Relaxed surfaces of Ca2TiPt7As3 (I-4m2)

Miller indices refer to the conventional cell with roughly a = 4.1 Å, c = 27.6 Å. A slab's termination, or an adsorbate's site, needn't be the most stable one. Unless it was free, the lattice is the bulk crystal's, which may come from another functional.

A (001) slab (3 As, 2 Ca, 7 Pt and 1 Ti atoms), relaxed in r2SCAN with the first 6 atoms held:
13
Lattice="4.0637 0 0 0 4.0637 0 0 0 27.942" pbc="T T F"
Ca 0 0 6.531
Pt 2.032 2.032 7.401
As 0 2.032 8.681
Pt 0 0 9.998
Ca 2.032 2.032 11.092
As 0 0 12.389
Pt 2.032 0 13.874
Pt 0 2.032 13.904
Pt 0 0 15.754
Ti 2.032 2.032 15.812
Pt 2.032 0 17.643
Pt 0 2.032 17.645
As 0 0 19.155

A (001) slab (3 As, 2 Ca, 7 Pt and 1 Ti atoms), relaxed in r2SCAN with the first 7 atoms held:
13
Lattice="4.0637 0 0 0 4.0637 0 0 0 27.942" pbc="T T F"
As 0 0 6.271
Pt 2.032 0 7.783
Pt 0 2.032 7.782
Ti 2.032 2.032 9.619
Pt 0 0 9.673
Pt 0 2.032 11.515
Pt 2.032 0 11.554
As 0 0 13.048
Ca 2.032 2.032 14.245
Pt 0 0 15.444
As 0 2.032 16.735
Pt 2.032 2.032 18.016
Ca 0 0 18.886

A (001) slab with CO added as an adsorbate (12 As, 1 C, 8 Ca, 1 O, 28 Pt and 4 Ti atoms), relaxed in r2SCAN with the first 28 atoms held:
54
Lattice="8.1275 0 0 0 8.1275 0 0 0 27.942" pbc="T T F"
As 0 0 6.271
As 4.064 0 6.271
As 0 4.064 6.271
As 4.064 4.064 6.271
Pt 2.032 0 7.783
Pt 6.096 0 7.783
Pt 0 2.032 7.782
Pt 4.064 2.032 7.782
Pt 2.032 4.064 7.783
Pt 6.096 4.064 7.783
Pt 0 6.096 7.782
Pt 4.064 6.096 7.782
Ti 2.032 2.032 9.619
Ti 6.096 2.032 9.619
Ti 2.032 6.096 9.619
Ti 6.096 6.096 9.619
Pt 0 0 9.673
Pt 4.064 0 9.673
Pt 0 4.064 9.673
Pt 4.064 4.064 9.673
Pt 0 2.032 11.515
Pt 4.064 2.032 11.515
Pt 0 6.096 11.515
Pt 4.064 6.096 11.515
Pt 2.032 0 11.554
Pt 6.096 0 11.554
Pt 2.032 4.064 11.554
Pt 6.096 4.064 11.554
As 0.016 4.066 13.05
As 4.048 4.066 13.049
As 0.016 8.125 13.049
As 4.048 8.125 13.049
Ca 6.095 2.032 14.163
Ca 6.095 6.095 14.205
Ca 2.032 6.096 14.316
Ca 2.032 2.032 14.376
Pt 4.141 0.024 15.439
Pt 8.051 0.024 15.439
Pt 4.14 4.039 15.439
Pt 8.05 4.04 15.439
As 4.19 6.095 16.704
As 8 6.096 16.704
As 4.357 2.031 16.834
As 7.835 2.032 16.834
Pt 2.032 2.032 17.587
Pt 2.032 6.095 17.739
Pt 6.095 6.095 18.235
Pt 6.095 2.031 18.705
Ca 0.133 4.088 18.832
Ca 3.93 4.088 18.832
Ca 0.133 8.102 18.832
Ca 3.93 8.102 18.832
C 6.096 2.027 20.545
O 6.097 2.022 21.717

A (001) slab (12 As, 8 Ca, 28 Pt and 4 Ti atoms), relaxed in r2SCAN with the first 28 atoms held:
52
Lattice="8.1275 0 0 0 8.1275 0 0 0 27.942" pbc="T T F"
As 0 0 6.271
As 4.064 0 6.271
As 0 4.064 6.271
As 4.064 4.064 6.271
Pt 2.032 0 7.783
Pt 6.096 0 7.783
Pt 0 2.032 7.782
Pt 4.064 2.032 7.782
Pt 2.032 4.064 7.783
Pt 6.096 4.064 7.783
Pt 0 6.096 7.782
Pt 4.064 6.096 7.782
Ti 2.032 2.032 9.619
Ti 6.096 2.032 9.619
Ti 2.032 6.096 9.619
Ti 6.096 6.096 9.619
Pt 0 0 9.673
Pt 4.064 0 9.673
Pt 0 4.064 9.673
Pt 4.064 4.064 9.673
Pt 0 2.032 11.515
Pt 4.064 2.032 11.515
Pt 0 6.096 11.515
Pt 4.064 6.096 11.515
Pt 2.032 0 11.554
Pt 6.096 0 11.554
Pt 2.032 4.064 11.554
Pt 6.096 4.064 11.554
As 0.011 4.065 13.048
As 4.053 4.065 13.048
As 0.011 8.126 13.048
As 4.053 8.126 13.048
Ca 6.096 2.032 14.193
Ca 6.096 6.096 14.2
Ca 2.032 2.032 14.309
Ca 2.032 6.096 14.311
Pt 4.117 0 15.441
Pt 8.075 0 15.441
Pt 4.117 4.063 15.441
Pt 8.075 4.064 15.441
As 4.225 2.032 16.752
As 7.967 2.032 16.752
As 4.209 6.096 16.751
As 7.983 6.095 16.751
Pt 2.032 2.032 17.715
Pt 2.032 6.096 17.744
Pt 6.096 6.096 18.32
Pt 6.096 2.032 18.365
Ca 0.065 0.005 18.869
Ca 4 0.005 18.869
Ca 0.064 4.06 18.869
Ca 3.999 4.06 18.869

A (001) slab (12 As, 8 Ca, 28 Pt and 4 Ti atoms), relaxed in HSE06+D4 with the first 28 atoms held:
52
Lattice="8.1275 0 0 0 8.1275 0 0 0 27.942" pbc="T T F"
As 0 0 6.271
As 4.064 0 6.271
As 0 4.064 6.271
As 4.064 4.064 6.271
Pt 2.032 0 7.783
Pt 6.096 0 7.783
Pt 0 2.032 7.782
Pt 4.064 2.032 7.782
Pt 2.032 4.064 7.783
Pt 6.096 4.064 7.783
Pt 0 6.096 7.782
Pt 4.064 6.096 7.782
Ti 2.032 2.032 9.619
Ti 6.096 2.032 9.619
Ti 2.032 6.096 9.619
Ti 6.096 6.096 9.619
Pt 0 0 9.673
Pt 4.064 0 9.673
Pt 0 4.064 9.673
Pt 4.064 4.064 9.673
Pt 0 2.032 11.515
Pt 4.064 2.032 11.515
Pt 0 6.096 11.515
Pt 4.064 6.096 11.515
Pt 2.032 0 11.554
Pt 6.096 0 11.554
Pt 2.032 4.064 11.554
Pt 6.096 4.064 11.554
As 0 0 12.991
As 4.064 0 12.991
As 0 4.064 12.991
As 4.064 4.064 12.991
Ca 2.032 2.032 14.182
Ca 6.096 2.032 14.182
Ca 2.032 6.096 14.182
Ca 6.096 6.096 14.182
Pt 0 0 15.358
Pt 4.064 0 15.358
Pt 0 4.064 15.358
Pt 4.064 4.064 15.358
As 0 2.032 16.624
As 4.064 2.032 16.624
As 0 6.096 16.624
As 4.064 6.096 16.624
Pt 2.032 2.032 17.843
Pt 6.096 2.032 17.843
Pt 2.032 6.096 17.843
Pt 6.096 6.096 17.843
Ca 0 0 18.725
Ca 4.064 0 18.725
Ca 0 4.064 18.725
Ca 4.064 4.064 18.725

A (001) slab with CO added as an adsorbate (12 As, 1 C, 8 Ca, 1 O, 28 Pt and 4 Ti atoms), relaxed in HSE06+D4 with the first 28 atoms held:
54
Lattice="8.1275 0 0 0 8.1275 0 0 0 27.942" pbc="T T F"
As 0 0 6.271
As 4.064 0 6.271
As 0 4.064 6.271
As 4.064 4.064 6.271
Pt 2.032 0 7.783
Pt 6.096 0 7.783
Pt 0 2.032 7.782
Pt 4.064 2.032 7.782
Pt 2.032 4.064 7.783
Pt 6.096 4.064 7.783
Pt 0 6.096 7.782
Pt 4.064 6.096 7.782
Ti 2.032 2.032 9.619
Ti 6.096 2.032 9.619
Ti 2.032 6.096 9.619
Ti 6.096 6.096 9.619
Pt 0 0 9.673
Pt 4.064 0 9.673
Pt 0 4.064 9.673
Pt 4.064 4.064 9.673
Pt 0 2.032 11.515
Pt 4.064 2.032 11.515
Pt 0 6.096 11.515
Pt 4.064 6.096 11.515
Pt 2.032 0 11.554
Pt 6.096 0 11.554
Pt 2.032 4.064 11.554
Pt 6.096 4.064 11.554
As 0.014 4.067 12.997
As 4.05 4.067 12.997
As 0.014 8.124 12.997
As 4.05 8.124 12.997
Ca 6.095 2.032 14.103
Ca 6.095 6.096 14.145
Ca 2.032 6.096 14.24
Ca 2.032 2.032 14.284
Pt 4.141 0.021 15.364
Pt 8.051 0.021 15.364
Pt 4.14 4.043 15.364
Pt 8.05 4.043 15.364
As 4.187 6.096 16.6
As 8.004 6.096 16.599
As 4.367 2.032 16.718
As 7.824 2.032 16.718
Pt 2.032 2.032 17.424
Pt 2.032 6.097 17.602
Pt 6.095 6.097 18.078
Pt 6.095 2.033 18.574
Ca 0.144 4.077 18.688
Ca 3.919 4.077 18.688
Ca 0.144 8.116 18.688
Ca 3.919 8.116 18.688
C 6.096 2.034 20.411
O 6.097 2.035 21.574
